Relaxed structures: amorphous SiO2/HfO2 with an oxide layer of 75% Pr and 25% Ta

Each slab has the added oxide between SiO2 below and HfO2 above. Learned potentials melted, quenched and relaxed it. DFT then relaxed only its middle, for up to 12 steps.

A slab (Hf24O110Pr6Si24Ta2), relaxed in r2SCAN:
166
Lattice="10.5 0 0 0 10.5 0 0 0 30" pbc="T T F"
O 8.882 0.385 5.188
O 0.942 1.291 5.281
O 3.593 0.827 5.415
O 0.524 9.231 5.41
O 6.196 0.616 5.5
O 0.556 6.672 5.642
Si 10.387 0.167 5.768
O 2.601 3.229 5.923
Si 7.65 1.052 6.034
Si 2.325 1.642 6.024
O 7.774 2.646 5.981
O 9.667 4.363 6.139
O 2.803 8.039 6.147
O 5.389 7.23 6.33
Si 1.197 8.036 6.263
Si 4.857 0.524 6.399
O 7.023 5.058 6.404
O 4.294 5.002 6.735
Si 0.125 5.529 6.709
Si 8.195 3.984 6.76
Si 5.708 5.776 6.991
Si 4.173 8.086 7.007
Si 2.924 4.26 7.138
O 4.696 9.592 7.1
O 10.269 0.291 7.378
O 1.544 5.079 7.369
O 7.701 0.554 7.586
O 2.305 1.253 7.627
O 4.858 1.587 7.656
O 9.619 6.216 7.802
O 0.794 8.129 7.86
O 8.791 8.791 8.282
Si 8.999 10.402 8.288
O 8.339 3.732 8.357
Si 3.509 1.893 8.534
O 3.242 3.494 8.543
O 3.883 7.493 8.501
Si 9.894 7.629 8.539
O 5.988 5.991 8.579
Si 4.991 6.854 9.521
O 9.377 0.469 9.747
Si 7.76 3.922 9.905
O 3.582 1.221 10.01
O 10.024 7.385 10.12
O 6.137 3.856 10.235
O 0.756 2.386 10.335
O 5.867 7.99 10.274
O 8.45 5.276 10.504
O 4.416 5.868 10.637
Si 9.776 1.723 10.708
O 8.512 2.725 10.664
O 3.313 3.665 11.026
Si 4.813 4.363 11.17
Si 9.206 6.506 11.207
Si 1.832 3.098 11.38
Si 3.373 0.66 11.543
O 2.81 9.695 11.626
Si 6.53 8.096 11.731
O 7.977 7.374 11.865
O 0.929 4.234 12.057
O 6.756 9.665 12.063
O 9.804 1.231 12.235
O 2.32 1.774 12.318
O 4.743 0.853 12.443
O 10.223 6.364 12.453
O 5.244 4.282 12.692
O 5.663 7.453 12.919
Pr 1.531 8.392 13.05
O 9.7 9.2 13.117
Si 5.951 0.066 13.171
Si 0.529 4.939 13.516
O 7.122 1.051 13.714
Ta 8.973 0.329 13.75
O 1.744 5.998 13.953
O 1.066 3.564 14.395
O 9.618 5.058 14.396
Pr 8.783 7.337 14.399
O 5.525 9.58 14.417
O 1.61 10.24 14.385
Si 5.271 7.902 14.461
Hf 1.797 1.689 14.558
O 3.717 7.606 14.654
O 9.983 1.367 14.91
Pr 5.109 3.769 14.867
O 0.387 7.731 15.2
O 3.624 1.997 15.331
O 8.489 9.702 15.326
O 6.436 7.277 15.448
Ta 2.047 6.579 15.837
O 7.139 3.575 15.952
O 3.621 5.261 16.037
Pr 9.967 3.587 16.239
Pr 0.393 9.822 16.436
O 1.361 1.62 16.518
O 2.273 8.395 16.573
O 0.882 5.45 16.655
Pr 6.919 10.136 17.064
O 4.619 0.069 17.315
Hf 3.261 1.607 17.424
O 4.898 2.991 17.58
O 8.384 8.357 17.741
O 8.323 5.106 17.783
O 7.932 1.672 17.858
Hf 6.857 3.472 17.878
Hf 3.678 8.827 17.926
Hf 3.811 4.857 18.018
Hf 7.029 6.83 17.972
O 5.603 8.207 17.973
O 2.369 3.415 18.082
O 2.212 10.357 18.111
O 2.817 6.695 18.159
O 5.759 5.274 18.31
O 10.113 10.333 18.821
O 10.147 3.303 18.863
O 10.232 6.818 19.1
Hf 9.072 1.527 19.605
Hf 9.311 5.056 19.639
Hf 9.241 8.6 19.638
O 3.152 1.582 19.793
Hf 1.637 3.259 19.941
O 7.718 3.368 19.922
Hf 1.691 6.795 19.902
O 7.677 6.851 19.882
O 3.233 8.657 19.869
O 3.222 4.998 19.969
O 7.815 10.292 20.006
Hf 1.607 10.399 20.004
O 0.563 1.573 20.438
O 0.733 5.025 20.445
O 0.713 8.614 20.399
O 5.188 3.325 21.158
O 5.174 6.833 21.189
O 5.185 10.331 21.163
O 8.601 1.62 21.63
O 8.634 5.114 21.604
O 8.634 8.498 21.63
Hf 4.2 1.58 21.682
Hf 4.243 5.072 21.749
O 2.693 6.858 21.735
Hf 4.236 8.588 21.735
O 2.705 3.275 21.762
O 2.718 10.347 21.764
Hf 7.12 3.329 22.003
Hf 7.119 6.833 22.002
Hf 7.12 10.33 22.006
O 6.23 1.58 22.628
O 6.231 5.081 22.621
O 6.229 8.58 22.629
O 0.205 3.32 22.659
O 0.204 6.826 22.662
O 0.204 10.324 22.671
Hf 9.642 1.578 23.375
Hf 9.644 5.079 23.363
Hf 9.642 8.579 23.371
O 3.282 1.576 23.549
O 3.284 5.08 23.547
Hf 1.956 3.325 23.596
Hf 1.957 6.827 23.598
O 3.286 8.579 23.559
Hf 1.957 10.324 23.601
O 8.428 3.328 23.722
O 8.426 6.823 23.718
O 8.425 10.324 23.728
O 0.916 1.579 24.444
O 0.917 5.074 24.435
O 0.915 8.573 24.443

A slab (Hf24O110Pr6Si24Ta2), relaxed in r2SCAN:
166
Lattice="10.5 0 0 0 10.5 0 0 0 30" pbc="T T F"
O 8.595 2.858 5.42
O 0.786 3.398 5.596
O 10.207 0.818 5.684
O 5.875 2.416 5.741
O 2.65 5.409 5.758
O 3.262 2.797 5.894
Si 10.053 2.413 6.022
O 3.583 8.041 5.968
O 1.741 9.798 5.96
O 4.184 0.282 6.18
Si 7.246 3.088 6.321
Si 2.167 3.931 6.299
Si 4.482 1.883 6.425
O 9.866 8.601 6.378
O 5.073 6.066 6.532
Si 0.245 10.005 6.494
O 7.181 4.684 6.603
Si 3.532 6.531 6.572
O 7.477 7.368 6.57
Si 3.209 9.513 6.556
Si 6.567 6.095 7.106
Si 8.673 8.107 7.402
O 10.048 2.59 7.632
O 7.49 2.323 7.73
O 2.063 4.099 7.934
O 4.572 2.184 8.014
O 2.935 6.519 8.092
O 0.291 10.341 8.084
O 3.147 9.309 8.158
O 8.343 9.506 8.197
Si 8.811 2.454 8.652
O 6.499 6.269 8.727
O 8.938 7.068 8.671
O 5.486 10.332 8.926
Si 2.335 5.307 9.004
Si 9.527 10.202 9.094
Si 5.028 1.369 9.343
Si 4.034 9.73 9.435
O 9.016 1.146 9.543
O 8.775 3.699 9.623
O 0.935 5.735 9.73
Si 7.681 6.794 9.687
O 3.669 0.723 10.138
O 3.318 4.962 10.25
O 5.977 2.18 10.33
O 4.035 8.499 10.443
O 9.99 9.423 10.424
O 7.219 8.05 10.583
O 7.995 5.727 10.809
Si 8.57 4.281 11.097
Si 0.497 5.814 11.282
O 10.231 7.166 11.64
O 10.06 4.546 11.737
Si 6.699 2.053 11.825
O 7.788 0.919 11.923
Si 3.304 5.257 11.88
Si 10.024 8.731 11.879
O 7.577 3.46 12.025
Si 4.26 8.202 12.025
O 4.208 6.589 12.197
Si 7.139 8.175 12.209
O 1.762 5.743 12.275
O 5.688 8.836 12.488
O 8.548 8.903 12.624
O 3.553 3.967 12.734
O 3.098 9.001 12.792
O 5.557 2.078 12.95
O 0.517 9.458 12.903
O 7.108 6.791 13.036
Pr 3.143 1.716 13.121
O 0.884 2.173 13.288
Pr 9.332 0.713 13.563
O 8.652 4.918 14.328
Pr 0.315 4.039 14.39
Si 7.533 6.054 14.4
Ta 2.086 8.965 14.473
O 6.979 0.468 14.616
O 2.319 0.198 15.064
O 9.251 2.354 15.154
Pr 6.148 2.669 15.173
O 6.24 5.358 15.178
O 3.852 2.365 15.32
O 3.344 7.943 15.314
O 0.574 8.127 15.265
O 8.114 7.136 15.486
O 2.144 5.119 15.915
O 8.993 10.016 15.988
Si 7.388 0.016 16.094
Pr 4.168 6.055 16.392
Hf 9.581 8.081 16.521
O 0.829 3.091 16.642
Hf 2.598 1.74 16.771
O 6.525 9.388 16.827
O 7.437 1.448 16.891
Hf 9.586 1.778 17.042
O 10.221 5.905 17.107
Pr 7.77 5.304 17.229
O 0.876 0.64 17.329
O 5.692 4.169 17.625
Ta 1.228 4.884 17.584
O 3.705 0.561 17.844
O 9.005 3.457 17.98
O 2.954 3.351 18.178
O 8.007 7.478 18.155
O 4.894 7.352 18.287
O 10.454 8.372 18.296
O 2.44 6.154 18.437
O 9.217 0.412 18.648
Hf 6.32 8.773 18.697
Hf 0.745 10.142 19.11
O 6.05 0.242 19.258
O 0.773 4.011 19.347
O 2.473 9.102 19.49
Hf 5.778 3.935 19.572
O 7.399 5.1 19.568
Hf 3.985 0.27 19.751
Hf 3.54 7.294 19.784
O 1.993 1.262 19.894
Hf 9.148 7.61 19.865
O 7.248 2.572 20.035
Hf 9.081 3.849 19.972
Hf 7.943 0.672 20.117
Hf 2.437 3.138 20.074
O 7.668 9.005 20.174
O 4.454 2.291 20.355
O 4.545 5.471 20.39
O 4.799 8.892 20.384
O 9.759 2.037 20.548
O 9.82 5.766 20.453
O 10.206 9.179 20.57
O 3.402 0.348 22.093
O 8.652 0.354 22.087
O 3.398 3.852 22.091
O 8.647 3.854 22.089
O 8.65 7.346 22.091
O 3.4 7.352 22.094
O 0.677 0.347 22.29
O 5.929 0.348 22.28
O 0.675 3.849 22.294
O 5.925 3.848 22.281
O 0.677 7.342 22.292
O 5.927 7.349 22.282
Hf 4.811 2.098 22.572
Hf 10.063 2.098 22.575
Hf 4.811 5.598 22.571
Hf 10.061 5.595 22.581
Hf 4.811 9.099 22.575
Hf 10.064 9.095 22.574
Hf 2.148 0.346 23.679
Hf 7.398 0.348 23.671
Hf 2.149 3.846 23.68
Hf 7.395 3.848 23.672
Hf 2.149 7.345 23.681
Hf 7.396 7.347 23.673
O 3.442 2.097 24.045
O 8.69 2.1 24.044
O 3.445 5.598 24.048
O 8.69 9.101 24.041
O 1 2.096 24.105
O 6.248 2.098 24.098
O 1.002 5.595 24.112
O 6.249 5.598 24.097
O 8.69 5.597 24.052
O 1 9.094 24.104
O 3.442 9.1 24.051
O 6.25 9.099 24.099

A slab (Hf24O110Pr6Si24Ta2), relaxed in r2SCAN:
166
Lattice="10.5 0 0 0 10.5 0 0 0 29" pbc="T T F"
O 8.186 3.61 5.048
O 2.804 2.815 5.066
O 5.684 2.677 5.214
O 4.209 0.537 5.277
O 9.304 6.249 5.304
O 7.726 0.898 5.431
O 0.268 4.088 5.387
O 0.856 7.983 5.489
Si 4.201 2.12 5.639
Si 7.235 2.443 5.722
Si 9.264 4.665 5.721
O 8.827 8.846 5.73
O 6.186 9.282 5.71
O 3.549 8.567 5.797
Si 1.425 3.113 5.958
Si 9.853 7.605 6.04
Si 4.667 9.713 6.098
Si 7.643 9.903 6.123
O 0.707 1.694 6.352
Si 2.077 8.446 6.472
O 1.689 9.894 7.077
O 4.124 2.274 7.245
O 7.365 2.613 7.344
O 1.978 3.761 7.343
O 8.797 4.752 7.275
Si 0.971 0.713 7.634
O 2.145 7.383 7.705
O 10.065 7.369 7.666
O 4.688 10.034 7.686
O 7.71 10.076 7.734
Si 2.926 2.761 8.212
Si 7.881 3.848 8.262
O 10.11 0.345 8.397
O 1.993 1.491 8.642
Si 0.854 7.152 8.67
O 6.609 4.648 8.88
Si 8.645 0.027 8.954
Si 4.813 9.93 9.281
O 0.46 5.699 9.368
O 3.411 3.588 9.493
O 8.956 3.768 9.51
O 7.777 1.214 9.656
O 4.926 1.008 9.809
O 5.492 6.915 9.765
O 0.892 8.29 9.788
O 3.773 8.819 9.809
O 8.962 9.399 10.092
O 6.258 9.604 10.085
Si 6.194 5.522 10.174
O 3.095 6.173 10.188
Si 10.174 4.576 10.268
Si 6.428 0.754 10.458
Si 4.118 7.409 10.549
Si 3.522 4.672 10.662
O 0.716 3.431 10.755
Si 10.439 9.053 10.84
O 5.112 4.696 11.092
O 0.613 10.493 11.148
O 7.362 5.941 11.184
O 9.669 5.192 11.693
O 6.678 0.996 11.977
O 2.328 1.78 12.04
O 2.783 4.311 12.049
Si 1.552 3.213 12.131
O 9.974 8.249 12.101
O 4.28 7.45 12.152
Pr 7.728 8.689 12.222
O 2.899 9.71 12.184
Si 1.681 0.288 12.331
Si 8.256 5.391 12.473
O 7.727 4.121 13.295
O 8.095 6.678 13.455
O 5.757 9.178 13.454
O 0.848 3.293 13.561
Ta 3.94 8.979 13.597
O 1.168 0.304 13.82
Pr 6.068 1.047 14.133
Pr 5.117 4.898 14.084
O 8.312 9.989 14.088
O 4.627 2.812 14.379
O 3.929 0.082 14.582
Pr 2.402 1.864 14.953
O 3.335 7.875 15.021
Pr 9.418 3.243 15.062
O 7.851 1.51 15.649
O 3.48 5.382 15.696
Pr 8.399 6.828 15.792
O 6.449 5.332 15.907
Ta 8.438 10.165 15.933
O 0.377 1.809 16.028
O 10.09 5.242 15.979
O 9.844 8.814 16.076
O 6.999 8.915 16.105
Si 3.177 6.832 16.262
O 1.794 7.033 17.151
O 4.31 7.221 17.462
O 9.632 0.11 17.726
O 1.753 3.513 17.662
O 1.712 10.481 17.686
O 4.582 0.05 17.782
O 7.087 0.139 17.786
O 4.545 3.397 17.781
O 7.04 3.373 17.777
O 9.712 3.44 17.8
Hf 5.929 5.07 17.85
Hf 0.425 5.162 17.856
O 6.929 6.99 17.859
O 9.754 6.991 17.933
Hf 0.44 8.833 17.892
Hf 0.574 1.779 18.018
Hf 5.947 8.848 18.003
Hf 5.839 1.767 18.263
Hf 3.139 3.572 19.214
Hf 3.144 10.467 19.221
Hf 8.425 3.481 19.338
O 2.03 5.392 19.288
Hf 3.22 7.019 19.302
O 2.038 8.645 19.328
Hf 8.441 0.062 19.381
O 2.118 1.761 19.439
Hf 8.363 6.961 19.372
O 7.296 5.196 19.463
O 7.316 8.804 19.507
O 4.584 5.331 19.61
O 7.266 1.759 19.714
O 9.828 5.193 19.719
O 4.613 8.709 19.69
O 9.867 8.875 19.689
O 4.576 1.743 19.796
O 9.839 1.728 19.76
O 3.451 0.016 21.411
O 8.702 0.009 21.411
O 3.448 3.505 21.407
O 8.698 3.513 21.41
O 3.453 7.01 21.406
O 8.701 7.009 21.412
O 0.728 0.009 21.608
O 5.981 0.01 21.602
O 0.726 3.51 21.607
O 5.976 3.508 21.604
O 0.729 7.008 21.6
O 5.979 7.011 21.608
Hf 4.862 1.758 21.895
Hf 10.114 1.759 21.895
Hf 4.866 5.259 21.89
Hf 10.113 5.259 21.895
Hf 4.867 8.761 21.892
Hf 10.115 8.758 21.895
Hf 2.2 0.009 22.996
Hf 7.45 0.009 22.994
Hf 2.2 3.508 22.994
Hf 7.447 3.508 22.994
Hf 2.201 7.008 22.99
Hf 7.451 7.008 22.998
O 1.052 1.76 23.422
O 3.493 1.761 23.37
O 6.301 1.758 23.421
O 8.742 1.761 23.366
O 1.054 5.262 23.42
O 3.495 5.258 23.36
O 6.302 5.259 23.419
O 8.744 5.261 23.37
O 1.054 8.756 23.421
O 3.495 8.761 23.362
O 6.303 8.763 23.422
O 8.745 8.759 23.368

A slab (Hf24O110Pr6Si24Ta2), relaxed in r2SCAN:
166
Lattice="10.5 0 0 0 10.5 0 0 0 29" pbc="T T F"
O 7.322 1.73 5.196
O 6.641 9.567 5.276
O 9.236 10.458 5.304
O 0.609 8.67 5.421
O 7.77 4.581 5.514
O 7.495 7.1 5.462
Si 7.697 0.242 5.748
O 1.306 0.767 5.664
O 10.034 6.24 5.727
O 2.22 6.694 5.921
O 4.83 7.526 5.863
Si 6.352 8.117 6.008
Si 0.179 10.134 5.959
O 3.028 2.708 6.135
Si 7.357 3.101 6.102
Si 8.454 5.959 6.104
O 4.219 4.967 6.224
Si 0.727 7.261 6.221
Si 3.73 6.478 6.488
O 5.844 3.1 6.72
Si 1.938 1.7 6.836
Si 4.263 3.494 6.891
O 8.655 2.882 7.031
O 7.672 0.173 7.382
O 0.671 2.4 7.637
O 6.643 8.289 7.59
O 0.143 10.117 7.589
O 8.443 6.073 7.737
O 0.541 7.594 7.822
O 2.887 0.908 7.923
O 3.634 6.554 8.085
Si 9.725 2.888 8.218
Si 7.491 9.409 8.391
O 3.903 3.24 8.483
Si 0.024 8.908 8.67
O 8.9 8.702 8.845
O 10.012 4.357 8.853
O 3.907 9.057 8.991
Si 9.065 5.636 9.149
Si 2.745 10.23 9.127
O 9.044 1.963 9.331
Si 4.051 7.462 9.373
O 1.41 9.328 9.47
O 6.729 9.959 9.703
O 5.718 1.954 9.926
Si 4.611 3.173 9.948
O 5.556 7.099 9.938
O 7.774 5.468 10.095
O 10.008 6.593 10.095
O 5.425 4.544 10.197
O 2.998 0.546 10.527
Si 6.286 5.796 10.603
O 3.053 7.065 10.596
O 9.845 10.28 10.598
Si 6.369 0.7 10.693
Si 9.292 1.29 10.778
O 3.571 3.078 11.125
O 7.769 1.053 11.477
Si 10.424 6.328 11.649
O 10.239 2.122 11.714
O 5.295 0.144 11.787
Si 3.686 0.11 11.933
O 0.862 7.663 11.931
O 0.628 5.008 12.037
Si 2.541 7.638 12.014
Pr 1.677 3.035 12.249
O 6.475 5.999 12.236
O 3.148 9.123 12.255
Pr 9.297 9.234 12.433
O 9.07 6.664 12.59
O 3.231 1.027 13.212
Si 7.54 6.705 13.237
O 2.92 6.852 13.348
O 7.274 8.287 13.363
O 9.365 0.699 13.844
O 0.524 9.119 14.149
O 1.789 3.346 14.607
O 6.912 2.873 14.651
O 7.321 6.199 14.776
Si 10.462 10.432 14.892
O 6.43 0.052 15.028
Hf 3.114 1.077 15.221
Hf 7.839 1.325 15.216
Pr 1.933 7.575 15.22
O 1.187 0.837 15.362
Pr 5.907 8.467 15.417
Pr 5.625 4.366 15.541
O 0.41 5.743 15.618
O 4.103 6.418 15.944
O 3.681 9.757 15.852
O 9.623 2.868 15.954
Ta 0.727 3.936 15.958
O 9.3 9.972 16.03
O 4.057 2.62 16.093
Pr 8.775 6.291 16.993
O 7.35 4.295 17.344
O 7.565 8.341 17.321
O 7.686 1.196 17.385
O 2.049 3.911 17.375
O 2.537 1.081 17.634
O 2.489 8.029 17.623
O 10.115 4.488 17.826
O 10.248 8.047 17.751
O 5.058 8.156 17.773
O 4.953 1.037 17.896
O 4.702 4.482 17.864
Hf 3.881 6.469 17.936
O 10.167 1.032 17.993
Hf 8.987 2.756 18.04
Hf 9.096 9.706 18.034
Hf 3.711 9.792 18.032
Ta 3.744 2.669 18.078
O 7.524 6.293 19.085
Hf 6.448 1.037 19.249
Hf 6.407 4.566 19.18
O 2.331 6.084 19.164
Hf 1.082 7.913 19.232
Hf 6.509 8.063 19.211
Hf 1.165 0.996 19.294
Hf 1.037 4.524 19.285
O 2.298 9.761 19.444
O 7.59 9.843 19.43
O 2.404 2.754 19.51
O 7.562 2.808 19.49
O 5.033 2.776 19.652
O 10.312 2.793 19.735
O 5.09 6.335 19.662
O 10.334 9.7 19.729
O 5.057 9.776 19.703
O 10.418 6.248 19.782
O 0.993 1.02 21.381
O 6.242 1.02 21.37
O 0.992 4.518 21.377
O 6.24 4.523 21.37
O 0.993 8.024 21.376
O 6.241 8.019 21.368
O 3.714 1.024 21.563
O 8.967 1.021 21.57
O 3.711 4.521 21.562
O 8.966 4.522 21.57
O 3.715 8.021 21.57
O 8.964 8.024 21.565
Hf 4.831 2.773 21.849
Hf 4.831 9.773 21.85
Hf 10.082 2.772 21.862
Hf 4.828 6.27 21.852
Hf 10.079 6.274 21.855
Hf 10.083 9.771 21.861
Hf 2.249 1.02 22.961
Hf 7.495 1.02 22.956
Hf 2.244 4.519 22.96
Hf 7.492 4.521 22.956
Hf 2.244 8.021 22.96
Hf 7.492 8.02 22.955
O 0.95 2.772 23.338
O 6.198 2.774 23.323
O 0.947 6.275 23.328
O 6.194 6.272 23.327
O 0.953 9.77 23.335
O 6.199 9.772 23.324
O 3.394 2.771 23.379
O 8.639 2.771 23.383
O 3.389 6.267 23.38
O 8.637 6.274 23.379
O 3.395 9.774 23.379
O 8.641 9.769 23.383

A slab (Hf24O110Pr6Si24Ta2), relaxed in r2SCAN:
166
Lattice="10.5 0 0 0 10.5 0 0 0 30" pbc="T T F"
O 2.17 0.05 5.445
O 9.89 1.242 5.404
O 4.675 0.869 5.47
O 7.197 1.579 5.647
O 4.207 8.718 5.806
O 5.341 3.475 5.925
Si 0.76 0.581 6.098
Si 3.661 10.243 6.075
Si 5.706 1.906 6.19
O 4.379 6.017 6.184
O 2.787 3.875 6.287
Si 8.631 1.666 6.397
Si 4.265 4.461 6.639
Si 4.683 7.5 6.797
O 0.191 9.733 6.804
O 1.183 1.843 7.023
O 8.65 3.185 6.986
O 0.354 4.46 6.955
O 6.298 7.531 7.059
Si 1.56 3.396 7.234
O 8.454 5.859 7.361
O 8.646 0.603 7.64
Si 9.352 4.511 7.59
O 3.704 10.429 7.7
O 5.608 1.663 7.807
Si 7.62 7.162 7.945
O 8.622 8.437 7.942
Si 9.533 9.768 7.947
O 3.813 7.754 8.153
O 4.452 4.374 8.263
Si 4.726 0.668 8.73
O 2.054 3.38 8.779
O 9.582 4.357 9.186
O 5.776 10.047 9.346
Si 3.221 4.341 9.362
O 7.146 6.762 9.416
O 10.306 10.035 9.364
O 2.635 5.826 9.546
Si 3.334 7.31 9.636
O 3.998 1.21 10.048
O 2.29 8.287 10.306
O 1.45 1.536 10.567
O 4.616 7.058 10.611
Si 0.255 0.4 10.657
Si 9.376 4.795 10.743
O 7.816 8.902 10.718
O 3.455 3.59 10.771
Si 7.8 7.256 10.802
Si 6.474 9.869 10.791
O 9.287 6.531 10.858
Si 2.992 2.026 11.013
O 9.498 1.377 11.14
O 7.86 4.421 11.228
O 6.908 0.828 11.341
O 0.019 4.302 11.733
Pr 0.82 7.771 11.93
O 5.486 9.185 11.898
O 0.576 10.02 11.945
O 6.79 6.904 12.007
Si 5.267 7.523 12.009
Si 8.23 1.202 12.172
O 2.94 1.887 12.616
Si 7.392 4.05 12.76
Pr 0.603 2.357 13.006
O 8.167 2.6 12.963
O 5.861 3.842 13.06
O 8.615 0.11 13.281
O 4.505 7.288 13.355
O 9.207 7.679 13.443
O 8.09 5.151 13.768
O 1.809 8.042 13.939
O 1.836 4.033 14.228
Si 8.815 6.403 14.411
Pr 4.261 3.264 14.542
Pr 4.035 9.138 14.618
Hf 8.557 9.243 14.683
O 9.864 3.433 14.832
O 10.387 5.935 14.907
O 4.735 0.877 15.042
Si 0.616 4.447 15.163
O 0.709 1.363 15.633
O 8.114 7.233 15.601
O 6.857 9.66 15.605
Hf 1.027 7.691 15.709
O 4.818 5.08 15.838
O 10.153 9.306 15.815
O 8.049 1.525 16.066
O 2.444 6.241 16.094
O 2.25 9.19 16.268
O 4.776 7.762 16.388
Hf 6.059 1.028 16.494
Si 4.068 6.3 16.517
Ta 9.536 2.486 16.565
O 0.787 4.058 16.715
Ta 1.149 0.106 16.99
O 5.35 2.743 16.971
Pr 6.913 8.293 17.54
O 0.546 6.839 17.631
O 8.687 3.598 17.769
O 2.61 0.648 17.993
O 10.232 1.334 17.965
O 5.627 0.02 18.227
Hf 1.745 5.182 18.155
O 3.775 6.034 18.156
O 0.267 9.509 18.38
O 8.668 7.429 18.928
O 2.791 3.631 19.095
Pr 5.159 3.666 19.114
O 0.309 4.045 19.303
O 7.968 10.151 19.297
O 5.891 7.406 19.417
Hf 0.375 7.676 19.436
Hf 9.796 0.239 19.742
O 7.069 4.91 19.662
O 2.293 8.673 19.683
O 7.052 2.236 19.84
Hf 8.719 3.738 19.807
Hf 3.071 0.05 19.91
O 1.761 6.231 19.893
Hf 3.823 7.189 19.983
Hf 6.314 0.458 20.088
O 1.476 1.186 20.291
Hf 7.572 6.684 20.313
O 4.476 1.576 20.449
Hf 1.536 3.137 20.493
O 9.69 2.093 20.649
O 4.576 9.207 20.634
O 4.423 5.464 20.712
O 9.348 5.532 20.685
O 9.975 8.991 20.715
O 8.287 0.201 22.246
O 8.297 3.691 22.247
O 8.291 7.201 22.248
O 3.037 0.204 22.252
O 3.046 3.697 22.251
O 3.039 7.206 22.255
O 0.315 0.202 22.446
O 5.565 0.2 22.448
O 0.325 3.698 22.439
O 5.574 3.699 22.439
O 0.317 7.2 22.447
O 5.566 7.201 22.449
Hf 4.453 1.951 22.735
Hf 9.703 1.95 22.732
Hf 4.457 5.448 22.736
Hf 9.708 5.446 22.73
Hf 4.45 8.952 22.74
Hf 9.702 8.951 22.732
Hf 1.786 0.202 23.836
Hf 7.038 0.199 23.832
Hf 1.79 3.698 23.834
Hf 7.041 3.696 23.831
Hf 1.788 7.201 23.837
Hf 7.041 7.198 23.833
O 8.331 1.945 24.205
O 3.081 1.951 24.209
O 3.085 5.449 24.205
O 8.336 5.445 24.199
O 3.08 8.956 24.212
O 8.332 8.951 24.203
O 0.639 1.954 24.261
O 5.891 1.952 24.26
O 0.644 5.448 24.26
O 5.897 5.447 24.26
O 5.892 8.95 24.263
O 0.639 8.951 24.26
